Relaxed point defects in K2SrNb6Cl18 (R-3)

Each is one defect in a periodic cell, named by the atoms that it adds and removes. Nearby atoms may have rearranged, and its site needn't be the most stable one. Unless it was free, the lattice is the bulk crystal's, which may come from another functional.

Sr in place of one Cl atom (Cl53K6Nb18Sr4, charge -1), loosely relaxed in r2SCAN:
81
Lattice="-4.6981 2.7124 8.7086 -9.3962 5.4249 -8.7086 -14.0943 -8.1373 0" pbc="T T T"
Sr -9.458 5.044 -8.293
K -18.768 0.053 -7.209
Cl -15.358 1.172 -7.19
Cl -12.165 2.471 -7.212
Nb -13.502 1.194 -5.529
Nb -15.795 2.991 -5.543
Nb -13.096 4.082 -5.544
Cl -21.568 -3.396 -4.362
Cl -18.382 -2.025 -4.365
Cl -23.907 -0.723 -4.36
Cl -20.864 0.506 -4.372
Cl -10.921 4.055 -4.36
Cl -14.593 -0.642 -4.277
Cl -11.414 0.641 -4.327
Cl -7.852 1.279 -4.269
Cl -17.318 1.474 -4.325
Nb -17.166 -5.633 -3.134
Nb -19.473 -3.879 -3.13
Nb -5.705 1.369 -3.07
Nb -15.164 1.465 -3.112
Nb -12.447 2.545 -3.137
Nb -14.751 4.336 -3.128
Cl -26.352 -0.047 -1.756
Cl -10.867 -1.832 -1.73
Cl -20.328 -1.889 -1.634
Cl -16.465 -0.252 -1.601
Cl -19.743 2.151 -1.623
Cl -10.281 2.286 -1.636
Cl -17.518 -3.809 -1.53
K -23.382 -2.756 -1.465
Cl -6.931 -0.384 -1.54
Cl -3.833 0.881 -1.456
Cl -12.861 4.377 -1.497
Cl -22.86 0.875 -1.394
Cl -13.382 1.018 -1.409
Cl -6.703 2.983 -1.438
Cl -16.089 3.08 -1.448
K -13.905 -2.012 -1.168
Sr -18.85 -0.011 0.045
Sr -9.368 0.024 -0.014
Cl -15.079 -4.109 0.998
K -4.77 2.742 1.232
Cl -12.657 -6.34 1.494
Cl -21.506 -3.005 1.514
Cl -12.005 -2.989 1.471
Cl -17.863 -2.296 1.534
Cl -24.311 -0.992 1.495
Cl -5.462 -0.844 1.499
Cl -14.832 -0.693 1.509
K -14.184 2.515 1.54
Cl -8.53 -2.206 1.645
Cl -11.713 0.356 1.639
Cl -10.547 3.755 1.564
Cl -21.234 0.36 1.666
Cl -2.439 0.459 1.673
Cl -7.81 1.826 1.723
Cl -17.364 1.9 1.686
Cl -13.251 5.542 1.761
Nb -13.509 -4.312 2.979
Nb -15.621 -2.584 2.956
Nb -13.027 -1.409 3.123
Nb -22.499 -1.398 3.16
Nb -8.694 3.807 3.202
Nb -11.041 5.529 3.232
Cl -17.04 -4.43 3.837
Cl -13.637 0.669 4.316
Cl -4.269 0.738 4.347
Cl -10.9 -1.511 4.365
Cl -20.302 -1.362 4.382
Cl -16.971 -0.82 4.385
Cl -7.443 -0.554 4.383
Cl -6.501 3.413 4.412
Cl -9.754 1.981 4.476
Nb -15.113 -4.033 5.533
Nb -12.494 -3.041 5.532
Nb -14.743 -1.199 5.489
Sr -18.379 -3.069 5.844
Cl -12.877 -1.158 7.15
Cl -6.226 0.92 7.086
Cl -15.996 -2.383 7.339
K -9.487 -0.133 7.25

Sr in place of one Cl atom (Cl53K6Nb18Sr4, charge +2, atomic moments summing to 0.7 μB), loosely relaxed in r2SCAN:
81
Lattice="-4.6981 2.7124 8.7086 -9.3962 5.4249 -8.7086 -14.0943 -8.1373 0" pbc="T T T"
K -18.588 0.028 -7.237
Cl -15.356 1.053 -7.182
Cl -12.161 2.301 -7.244
Cl -22.478 -1.043 -6.555
Nb -13.488 1.044 -5.551
Nb -15.822 2.879 -5.576
Nb -13.12 3.904 -5.636
Sr -24.976 -1.303 -4.992
Cl -10.878 3.947 -4.464
Cl -7.92 1.474 -4.352
Cl -21.541 -3.276 -4.261
Cl -18.309 -1.972 -4.292
Cl -14.606 -0.753 -4.308
Cl -11.396 0.544 -4.345
Cl -20.704 0.689 -4.341
Cl -17.323 1.39 -4.329
Nb -5.762 1.401 -3.153
Nb -12.442 2.439 -3.181
Nb -14.743 4.245 -3.216
Nb -17.122 -5.649 -3.134
Nb -19.42 -3.831 -3.114
Nb -15.162 1.347 -3.149
Cl -25.341 -0.678 -2.103
Cl -7.034 -0.328 -1.654
Cl -10.308 2.229 -1.677
Cl -14.956 -5.913 -1.6
Cl -20.284 -1.882 -1.583
Cl -10.896 -1.843 -1.603
Cl -16.408 -0.344 -1.601
Cl -19.55 2.371 -1.647
Cl -12.862 4.304 -1.591
Cl -17.556 -3.855 -1.47
Cl -13.365 0.888 -1.509
Cl -3.979 0.877 -1.509
Cl -22.592 0.995 -1.492
Cl -16.042 3.007 -1.529
Cl -6.683 3 -1.485
K -14.095 -2.681 -1.443
K -9.16 5.13 -1.104
Sr -28.017 -0.08 -0.239
Sr -18.805 0.035 0.007
Sr -9.387 0.016 0.021
K -19.063 -5.135 1.261
Cl -5.488 -0.99 1.435
Cl -2.398 0.171 1.384
K -14.092 2.753 1.449
Cl -12.13 -2.928 1.482
Cl -14.831 -0.816 1.545
Cl -10.647 3.918 1.537
Cl -15.311 -4.248 1.605
Cl -21.505 -2.939 1.561
Cl -8.552 -2.287 1.646
Cl -24.242 -0.789 1.551
Cl -11.787 0.441 1.618
Cl -7.932 1.943 1.639
Cl -13.211 5.992 1.63
Cl -17.889 -2.18 1.724
Cl -21.16 0.379 1.698
Cl -17.283 1.806 1.698
Nb -15.741 -2.376 3.21
Nb -22.449 -1.331 3.209
Nb -13.006 -1.263 3.158
Nb -8.781 3.897 3.182
Nb -11.081 5.719 3.191
Nb -13.409 -4.103 3.264
Cl -4.305 0.688 4.142
Cl -10.826 -1.297 4.309
Cl -7.42 -0.612 4.297
Cl -9.903 2.042 4.347
Cl -17.183 -4.044 4.417
Cl -20.29 -1.404 4.402
Cl -16.797 -0.554 4.442
Cl -13.598 0.791 4.372
Cl -6.684 3.324 4.357
Nb -14.939 -3.892 5.553
Nb -12.274 -2.793 5.583
Nb -14.679 -1.039 5.61
Cl -6.163 0.843 6.969
Cl -12.791 -1.023 7.214
K -9.37 0.106 7.209
Cl -15.994 -2.412 7.298

Nb in place of one K atom (Cl54K5Nb19Sr3, charge +2, atomic moments summing to 1.8 μB), relaxed in r2SCAN:
81
Lattice="-4.6981 2.7124 8.7086 -9.3962 5.4249 -8.7086 -14.0943 -8.1373 0" pbc="T T T"
Sr -9.474 5.379 -8.704
K -18.754 -0.17 -7.248
Cl -12.163 2.487 -7.192
Cl -15.261 1.032 -7.094
Nb -13.179 4.124 -5.618
Nb -13.39 1.195 -5.468
Nb -15.811 2.867 -5.517
Cl -23.937 -0.806 -4.493
Cl -10.962 4.282 -4.5
Cl -21.627 -3.339 -4.431
Cl -20.684 0.569 -4.386
Cl -7.93 1.349 -4.396
Cl -18.423 -2.029 -4.273
Cl -11.252 0.837 -4.254
Cl -17.221 1.301 -4.255
Cl -14.388 -0.667 -4.187
Nb -19.536 -3.945 -3.177
Nb -5.783 1.312 -3.17
Nb -12.421 2.731 -3.187
Nb -14.825 4.359 -3.194
Nb -17.174 -5.674 -3.12
Nb -15.06 1.43 -3.079
Nb -23.466 -2.58 -2.621
Cl -9.971 3.289 -1.787
Cl -21.258 -2.013 -1.662
Cl -25.267 -0.877 -1.706
Cl -7.085 -0.42 -1.686
Cl -19.594 2.199 -1.656
Cl -15.032 -5.91 -1.594
Cl -10.87 -1.935 -1.631
Cl -12.989 4.477 -1.554
Cl -17.724 -3.844 -1.481
Cl -16.293 -0.308 -1.504
Cl -4.018 0.841 -1.509
Cl -22.639 0.931 -1.476
Cl -13.173 1.113 -1.456
Cl -6.69 2.892 -1.503
Cl -16.054 3.043 -1.487
K -14.102 -2.771 -1.426
Sr -9.314 -0.194 0.146
Sr -18.668 0.123 0.181
K -18.873 -5.357 1.417
Cl -15.28 -4.3 1.519
Cl -12.116 -2.977 1.475
Cl -5.595 -0.969 1.457
Cl -24.23 -0.895 1.544
Cl -14.833 -0.913 1.547
Cl -2.53 0.406 1.517
K -14.027 2.73 1.451
Cl -10.602 3.819 1.512
Cl -12.563 -6.27 1.575
Cl -21.509 -2.996 1.594
Cl -11.755 0.346 1.64
Cl -7.902 1.86 1.642
Cl -13.216 5.866 1.602
Cl -8.573 -2.477 1.694
Cl -17.904 -2.259 1.694
Cl -21.14 0.324 1.718
Cl -17.142 1.914 1.805
Nb -13.367 -4.292 3.124
Nb -11.09 5.589 3.13
Nb -15.743 -2.534 3.18
Nb -22.475 -1.39 3.202
Nb -13.021 -1.387 3.154
Nb -8.765 3.82 3.169
Cl -4.41 0.792 4.234
Cl -10.855 -1.422 4.331
Cl -7.539 -0.67 4.32
Cl -9.881 1.961 4.343
Cl -17.21 -4.108 4.415
Cl -20.35 -1.394 4.447
Cl -16.799 -0.689 4.408
Cl -13.622 0.669 4.36
Cl -6.688 3.321 4.389
Nb -15.003 -4.129 5.538
Nb -12.33 -2.969 5.538
Nb -14.691 -1.193 5.568
Cl -6.322 0.902 6.992
Cl -15.989 -2.568 7.195
Cl -12.81 -1.175 7.175
K -9.438 -0.034 7.304

Nb in place of one K atom (Cl54K5Nb19Sr3, charge +3, atomic moments summing to 2.6 μB), relaxed in r2SCAN:
81
Lattice="-4.6981 2.7124 8.7086 -9.3962 5.4249 -8.7086 -14.0943 -8.1373 0" pbc="T T T"
K -18.751 -0.154 -7.324
Cl -21.931 -0.856 -7.164
Cl -12.182 2.536 -7.182
Cl -15.246 1.032 -7.059
Nb -13.21 4.166 -5.616
Nb -15.826 2.868 -5.495
Nb -13.373 1.228 -5.446
Cl -21.664 -3.374 -4.479
Cl -23.917 -0.816 -4.545
Cl -10.985 4.334 -4.521
Cl -20.635 0.568 -4.424
Cl -7.945 1.315 -4.435
Cl -18.486 -2.057 -4.283
Cl -11.236 0.91 -4.234
Cl -17.194 1.291 -4.213
Cl -14.339 -0.632 -4.144
Nb -19.612 -3.949 -3.181
Nb -5.826 1.274 -3.183
Nb -12.412 2.794 -3.172
Nb -14.846 4.394 -3.175
Nb -17.202 -5.678 -3.111
Nb -15.045 1.452 -3.039
Nb -23.469 -2.558 -2.659
Cl -9.995 3.318 -1.802
Cl -21.226 -2.072 -1.694
Cl -25.226 -0.894 -1.723
Cl -7.102 -0.453 -1.716
Cl -19.549 2.167 -1.659
Cl -15.09 -5.883 -1.595
Cl -10.836 -1.973 -1.611
Cl -13.003 4.542 -1.561
Cl -17.805 -3.858 -1.498
Cl -16.248 -0.278 -1.455
Cl -4.06 0.831 -1.532
Cl -22.58 0.883 -1.506
Cl -6.752 2.845 -1.545
Cl -16.039 3.07 -1.455
K -14.028 -2.73 -1.376
Cl -13.135 1.178 -1.437
Sr -0.147 -0.013 0.037
Sr -9.309 -0.243 0.167
Sr -18.626 0.16 0.235
K -14.026 2.674 1.446
K -18.883 -5.309 1.455
Cl -15.242 -4.292 1.502
Cl -12.084 -2.968 1.467
Cl -5.642 -0.962 1.475
Cl -24.262 -0.916 1.535
Cl -2.606 0.461 1.512
Cl -10.607 3.797 1.496
Cl -21.529 -2.992 1.592
Cl -14.807 -0.905 1.565
Cl -7.899 1.864 1.636
Cl -13.236 5.837 1.569
Cl -8.575 -2.515 1.73
Cl -17.891 -2.253 1.699
Cl -21.162 0.317 1.724
Cl -11.73 0.355 1.65
Cl -17.103 1.955 1.851
Nb -13.328 -4.301 3.105
Nb -8.775 3.798 3.144
Nb -11.133 5.564 3.087
Nb -15.716 -2.545 3.177
Nb -22.503 -1.383 3.182
Nb -12.987 -1.389 3.158
Cl -4.456 0.824 4.238
Cl -10.824 -1.428 4.335
Cl -7.562 -0.673 4.341
Cl -9.887 1.952 4.321
Cl -17.167 -4.139 4.403
Cl -16.772 -0.719 4.431
Cl -13.6 0.65 4.379
Cl -6.718 3.333 4.394
Cl -20.407 -1.387 4.453
Nb -14.959 -4.161 5.524
Nb -12.283 -2.992 5.529
Nb -14.656 -1.22 5.579
Cl -6.366 0.934 6.995
Cl -15.942 -2.622 7.194
Cl -12.775 -1.217 7.186
K -9.46 -0.078 7.319

Nb in place of one K atom (Cl54K5Nb19Sr3, charge +1, atomic moments summing to 2.6 μB), loosely relaxed in r2SCAN:
81
Lattice="-4.6981 2.7124 8.7086 -9.3962 5.4249 -8.7086 -14.0943 -8.1373 0" pbc="T T T"
K -18.762 -0.039 -7.264
Cl -15.301 1.102 -7.153
Cl -12.135 2.436 -7.199
Nb -15.792 2.925 -5.553
Nb -13.108 4.08 -5.599
Nb -13.433 1.158 -5.517
Cl -21.637 -3.357 -4.389
Cl -23.853 -0.781 -4.41
Cl -20.693 0.605 -4.397
Cl -7.919 1.346 -4.372
Cl -10.9 4.166 -4.427
Cl -18.435 -2.011 -4.264
Cl -14.487 -0.684 -4.26
Cl -11.308 0.71 -4.303
Cl -17.261 1.375 -4.327
Nb -12.415 2.617 -3.179
Nb -14.773 4.329 -3.191
Nb -17.169 -5.653 -3.103
Nb -19.541 -3.917 -3.138
Nb -5.769 1.33 -3.146
Nb -15.104 1.414 -3.125
Nb -9.4 5.419 -2.605
Cl -20.928 -2.017 -1.667
Cl -25.397 -0.81 -1.699
Cl -7.053 -0.414 -1.657
Cl -19.612 2.222 -1.656
Cl -10.08 2.887 -1.715
Cl -15.021 -5.892 -1.577
Cl -10.864 -1.918 -1.607
Cl -16.373 -0.315 -1.564
Cl -17.707 -3.841 -1.458
Cl -22.646 0.886 -1.507
Cl -3.996 0.855 -1.482
Cl -13.256 1.004 -1.486
Cl -6.704 2.896 -1.478
Cl -16.061 3.029 -1.513
Cl -12.944 4.379 -1.537
K -14.101 -2.739 -1.417
Sr -14.028 8.083 -0.055
Sr -18.849 -0.036 0.033
Sr -9.378 0.044 0.018
K -18.804 -5.4 1.429
Cl -15.293 -4.292 1.526
Cl -12.114 -2.952 1.486
Cl -14.852 -0.888 1.55
Cl -5.493 -0.919 1.461
K -14.116 2.706 1.458
Cl -10.583 3.839 1.528
Cl -12.561 -6.246 1.587
Cl -21.52 -2.959 1.598
Cl -8.531 -2.271 1.622
Cl -24.257 -0.878 1.567
Cl -2.398 0.333 1.554
Cl -11.779 0.385 1.642
Cl -13.22 5.849 1.625
Cl -17.919 -2.261 1.7
Cl -21.19 0.378 1.731
Cl -17.305 1.857 1.697
Cl -7.86 1.884 1.678
Nb -13.391 -4.264 3.133
Nb -15.752 -2.516 3.192
Nb -22.492 -1.366 3.22
Nb -13.037 -1.367 3.164
Nb -8.751 3.848 3.192
Nb -11.086 5.595 3.159
Cl -10.865 -1.395 4.338
Cl -7.474 -0.615 4.324
Cl -4.308 0.755 4.265
Cl -17.224 -4.103 4.412
Cl -16.811 -0.659 4.417
Cl -13.628 0.691 4.376
Cl -9.861 1.979 4.364
Cl -6.673 3.339 4.408
Cl -20.353 -1.372 4.45
Nb -15.025 -4.11 5.542
Nb -12.351 -2.949 5.538
Nb -14.699 -1.181 5.574
Cl -6.248 0.877 7.016
Cl -15.998 -2.549 7.212
Cl -12.824 -1.167 7.196
K -9.415 -0.024 7.291

Nb in place of one Sr atom (Cl54K6Nb19Sr2, charge +1, atomic moments summing to 1.8 μB), relaxed in r2SCAN:
81
Lattice="-4.6981 2.7124 8.7086 -9.3962 5.4249 -8.7086 -14.0943 -8.1373 0" pbc="T T T"
Cl -22.303 -1.075 -7.159
K -18.57 0.071 -7.16
Cl -15.283 1.213 -7.181
Cl -12.052 2.387 -7.235
Nb -12.899 4.043 -5.612
Nb -13.408 1.173 -5.549
Nb -15.659 3.061 -5.546
Cl -7.952 1.546 -4.492
Cl -20.958 0.41 -4.366
Cl -11.337 0.566 -4.354
Cl -10.736 3.958 -4.443
Cl -21.437 -3.194 -4.342
Cl -14.575 -0.616 -4.311
Cl -17.233 1.604 -4.308
Cl -18.174 -2.024 -4.225
Cl -24.202 -0.761 -4.248
Nb -5.814 1.377 -3.235
Nb -12.302 2.518 -3.192
Nb -14.53 4.4 -3.197
Nb -17.149 -5.782 -3.138
Nb -19.386 -3.876 -3.128
Nb -15.057 1.511 -3.148
Cl -7.129 -0.37 -1.78
Cl -10.901 -1.894 -1.671
Cl -19.777 2.14 -1.67
Cl -10.191 2.254 -1.681
Cl -20.22 -1.93 -1.58
Cl -16.35 -0.173 -1.595
Cl -4.068 0.737 -1.574
Cl -12.67 4.365 -1.577
Cl -14.958 -6.224 -1.474
K -14.08 -2.55 -1.459
Cl -22.892 0.813 -1.474
Cl -13.275 0.966 -1.508
Cl -6.696 2.969 -1.545
Cl -15.911 3.194 -1.516
Cl -17.539 -4.006 -1.449
K -23.368 -2.748 -1.426
Cl -26.088 -0.257 -1.444
Sr -18.764 0.012 0.018
Sr -9.423 -0.013 -0.027
Cl -2.1 0.257 1.435
K -14.102 2.556 1.447
K -4.821 2.749 1.421
Cl -10.649 4.003 1.439
Cl -12.276 -3.195 1.507
Cl -21.492 -2.971 1.536
Cl -14.912 -0.967 1.498
Cl -5.296 -0.812 1.466
Cl -13.229 6.223 1.463
Cl -15.518 -4.366 1.568
Cl -24.12 -0.739 1.566
Cl -11.838 0.172 1.583
Cl -7.967 1.928 1.572
Cl -17.997 -2.255 1.671
Cl -8.41 -2.139 1.663
Cl -17.286 1.897 1.66
Cl -21.057 0.368 1.772
Nb -13.131 -1.512 3.138
Nb -8.802 3.873 3.119
Nb -11.039 5.78 3.129
Nb -13.658 -4.4 3.188
Nb -15.885 -2.519 3.182
Nb -22.373 -1.38 3.226
Cl -3.986 0.761 4.24
Cl -10.015 2.022 4.215
Cl -10.955 -1.604 4.299
Cl -16.851 -0.565 4.343
Cl -13.614 0.616 4.299
Cl -6.752 3.192 4.334
Cl -17.451 -3.958 4.433
Cl -7.23 -0.41 4.358
Cl -20.236 -1.549 4.484
Nb -12.528 -3.061 5.537
Nb -14.78 -1.172 5.539
Nb -15.288 -4.043 5.603
Cl -16.136 -2.386 7.226
Cl -12.905 -1.212 7.172
K -9.614 -0.071 7.158
Cl -5.886 1.073 7.15
Nb -4.698 2.713 8.703

Nb in place of one Sr atom (Cl54K6Nb19Sr2, charge +3), relaxed in r2SCAN:
81
Lattice="-4.6981 2.7124 8.7086 -9.3962 5.4249 -8.7086 -14.0943 -8.1373 0" pbc="T T T"
Cl -22.346 -1.15 -7.25
Cl -15.259 1.227 -7.175
Cl -12.032 2.378 -7.223
K -18.431 0.099 -7.147
Nb -15.657 3.076 -5.555
Nb -12.878 4.03 -5.603
Nb -13.388 1.154 -5.548
Cl -7.954 1.566 -4.489
Cl -20.991 0.387 -4.361
Cl -10.713 3.953 -4.45
Cl -21.429 -3.19 -4.338
Cl -14.587 -0.6 -4.311
Cl -11.331 0.552 -4.344
Cl -17.22 1.635 -4.303
Cl -18.162 -2.025 -4.213
Cl -24.228 -0.761 -4.24
Nb -17.168 -5.784 -3.161
Nb -5.824 1.358 -3.231
Nb -12.266 2.507 -3.186
Nb -14.506 4.396 -3.215
Nb -19.376 -3.864 -3.113
Nb -15.059 1.517 -3.138
Cl -7.135 -0.369 -1.794
Cl -10.892 -1.88 -1.69
Cl -19.802 2.127 -1.676
Cl -10.177 2.241 -1.686
Cl -20.2 -1.946 -1.569
Cl -16.349 -0.137 -1.593
Cl -4.057 0.731 -1.585
Cl -12.653 4.372 -1.59
Cl -17.513 -4.027 -1.451
K -14.032 -2.38 -1.468
Cl -22.934 0.809 -1.477
Cl -13.268 0.978 -1.509
Cl -6.68 2.96 -1.542
Cl -15.888 3.226 -1.522
Cl -14.883 -6.324 -1.404
Cl -26.187 -0.241 -1.374
K -9.167 5.268 -1.404
Sr -18.77 0.019 0.015
Sr -9.417 -0.019 -0.025
K -19.02 -5.27 1.397
Cl -2 0.239 1.366
K -14.154 2.384 1.45
Cl -10.676 4.023 1.442
Cl -13.304 6.314 1.397
Cl -12.299 -3.226 1.513
Cl -21.509 -2.964 1.534
Cl -14.92 -0.978 1.498
Cl -5.253 -0.806 1.469
Cl -15.534 -4.373 1.582
Cl -24.132 -0.734 1.577
Cl -11.839 0.138 1.581
Cl -7.988 1.943 1.562
Cl -18.011 -2.243 1.677
Cl -8.384 -2.125 1.668
Cl -17.296 1.883 1.679
Cl -21.053 0.366 1.785
Nb -13.129 -1.515 3.127
Nb -8.814 3.86 3.104
Nb -13.68 -4.396 3.208
Nb -15.921 -2.506 3.176
Nb -22.365 -1.362 3.222
Nb -11.024 5.781 3.15
Cl -3.957 0.76 4.234
Cl -10.027 2.021 4.203
Cl -10.968 -1.631 4.293
Cl -16.857 -0.55 4.332
Cl -13.603 0.604 4.298
Cl -6.76 3.186 4.33
Cl -17.474 -3.953 4.441
Cl -7.195 -0.386 4.354
Cl -20.235 -1.57 4.481
Nb -12.53 -3.074 5.546
Nb -14.799 -1.151 5.537
Nb -15.308 -4.029 5.594
Cl -16.156 -2.375 7.213
Cl -12.928 -1.224 7.164
K -9.753 -0.099 7.155
Cl -5.84 1.143 7.242
Nb -4.697 2.71 8.705

Nb in place of one Sr atom (Cl54K6Nb19Sr2, charge -1), relaxed in r2SCAN:
81
Lattice="-4.6981 2.7124 8.7086 -9.3962 5.4249 -8.7086 -14.0943 -8.1373 0" pbc="T T T"
Cl -12.063 2.381 -7.296
Cl -22.317 -1.097 -7.162
K -18.584 0.064 -7.178
Cl -15.303 1.199 -7.205
Nb -13.41 1.193 -5.571
Nb -15.646 3.063 -5.559
Nb -12.894 4.038 -5.646
Cl -7.937 1.551 -4.488
Cl -20.977 0.409 -4.362
Cl -11.33 0.598 -4.376
Cl -10.748 3.969 -4.429
Cl -21.426 -3.205 -4.341
Cl -24.211 -0.749 -4.253
Cl -14.55 -0.613 -4.308
Cl -17.229 1.608 -4.314
Cl -18.183 -2.036 -4.242
Nb -5.804 1.395 -3.21
Nb -12.321 2.532 -3.17
Nb -14.511 4.386 -3.177
Nb -17.157 -5.777 -3.116
Nb -19.376 -3.891 -3.112
Nb -15.051 1.513 -3.146
Cl -7.135 -0.366 -1.765
Cl -10.904 -1.885 -1.661
Cl -19.763 2.134 -1.666
Cl -10.184 2.254 -1.67
Cl -20.22 -1.917 -1.581
Cl -16.364 -0.198 -1.607
Cl -14.942 -6.241 -1.475
Cl -4.065 0.737 -1.536
Cl -13.281 0.947 -1.489
Cl -6.693 2.98 -1.502
Cl -15.938 3.192 -1.506
Cl -12.681 4.351 -1.508
Cl -17.526 -3.992 -1.418
K -23.376 -2.745 -1.436
K -14.084 -2.575 -1.449
Cl -26.098 -0.246 -1.423
Cl -22.886 0.811 -1.437
Sr -18.758 0.009 0.017
Sr -9.428 -0.009 -0.026
Cl -5.302 -0.812 1.426
Cl -2.092 0.242 1.408
K -14.104 2.584 1.431
K -4.813 2.743 1.432
Cl -10.66 3.992 1.408
Cl -15.512 -4.36 1.509
Cl -12.254 -3.194 1.494
Cl -21.492 -2.982 1.497
Cl -14.908 -0.952 1.474
Cl -24.121 -0.738 1.525
Cl -13.243 6.239 1.465
Cl -11.826 0.197 1.593
Cl -7.969 1.915 1.574
Cl -18.004 -2.256 1.662
Cl -8.425 -2.131 1.657
Cl -17.282 1.884 1.651
Cl -21.051 0.364 1.756
Nb -13.138 -1.514 3.133
Nb -8.813 3.889 3.105
Nb -11.03 5.777 3.106
Nb -13.674 -4.386 3.171
Nb -15.867 -2.531 3.161
Nb -22.385 -1.395 3.203
Cl -3.972 0.748 4.247
Cl -10.008 2.036 4.232
Cl -10.962 -1.605 4.305
Cl -13.635 0.611 4.298
Cl -6.763 3.201 4.335
Cl -17.439 -3.966 4.422
Cl -16.852 -0.596 4.364
Cl -7.207 -0.403 4.351
Cl -20.251 -1.551 4.48
Nb -15.292 -4.037 5.635
Nb -12.542 -3.06 5.551
Nb -14.776 -1.193 5.563
Cl -12.887 -1.201 7.2
K -9.597 -0.063 7.175
Cl -5.872 1.094 7.156
Cl -16.129 -2.383 7.282
Nb -4.697 2.712 8.705

Nb in place of one Sr atom (Cl54K6Nb19Sr2, charge +2, atomic moments summing to 0.9 μB), relaxed in r2SCAN:
81
Lattice="-4.6981 2.7124 8.7086 -9.3962 5.4249 -8.7086 -14.0943 -8.1373 0" pbc="T T T"
Cl -22.317 -1.137 -7.234
K -18.491 0.09 -7.155
Cl -15.278 1.21 -7.188
Cl -12.043 2.373 -7.235
Nb -13.407 1.157 -5.554
Nb -15.66 3.061 -5.56
Nb -12.891 4.028 -5.617
Cl -7.955 1.559 -4.499
Cl -10.728 3.949 -4.453
Cl -20.971 0.399 -4.359
Cl -11.34 0.552 -4.355
Cl -21.431 -3.189 -4.345
Cl -14.589 -0.617 -4.316
Cl -17.233 1.615 -4.312
Cl -18.163 -2.025 -4.218
Cl -24.21 -0.758 -4.23
Nb -17.166 -5.784 -3.152
Nb -5.823 1.371 -3.233
Nb -15.061 1.51 -3.151
Nb -12.291 2.506 -3.197
Nb -14.517 4.387 -3.224
Nb -19.38 -3.869 -3.121
Cl -7.135 -0.361 -1.785
Cl -10.891 -1.882 -1.674
Cl -19.785 2.132 -1.665
Cl -10.191 2.248 -1.687
Cl -20.208 -1.939 -1.576
Cl -16.355 -0.153 -1.597
Cl -4.066 0.732 -1.581
Cl -12.669 4.366 -1.592
K -14.056 -2.447 -1.464
Cl -22.911 0.815 -1.464
Cl -13.277 0.966 -1.514
Cl -6.692 2.969 -1.545
Cl -15.904 3.216 -1.53
Cl -14.906 -6.303 -1.438
Cl -17.523 -4.019 -1.45
K -23.323 -2.796 -1.426
Cl -26.142 -0.265 -1.402
Sr -18.767 0.008 0.017
Sr -9.421 -0.011 -0.026
Cl -2.046 0.262 1.393
K -4.865 2.794 1.416
Cl -10.667 4.017 1.44
Cl -13.283 6.299 1.429
Cl -12.28 -3.215 1.52
Cl -21.498 -2.972 1.536
Cl -14.91 -0.966 1.502
Cl -5.275 -0.813 1.457
K -14.133 2.447 1.451
Cl -15.518 -4.367 1.582
Cl -24.123 -0.735 1.573
Cl -11.831 0.156 1.585
Cl -7.981 1.936 1.568
Cl -17.998 -2.25 1.676
Cl -8.399 -2.131 1.659
Cl -17.298 1.887 1.663
Cl -21.052 0.359 1.779
Nb -13.125 -1.509 3.141
Nb -8.81 3.866 3.112
Nb -11.024 5.781 3.143
Nb -13.668 -4.387 3.215
Nb -15.896 -2.506 3.186
Nb -22.366 -1.374 3.225
Cl -3.976 0.757 4.222
Cl -10.027 2.022 4.209
Cl -10.952 -1.613 4.304
Cl -16.849 -0.551 4.344
Cl -13.599 0.619 4.305
Cl -6.758 3.186 4.336
Cl -17.459 -3.95 4.443
Cl -7.215 -0.4 4.352
Cl -20.234 -1.563 4.49
Nb -14.781 -1.155 5.545
Nb -15.295 -4.027 5.609
Nb -12.526 -3.06 5.552
Cl -16.145 -2.372 7.226
Cl -12.909 -1.208 7.18
K -9.697 -0.091 7.152
Cl -5.87 1.134 7.226
Nb -4.696 2.712 8.704
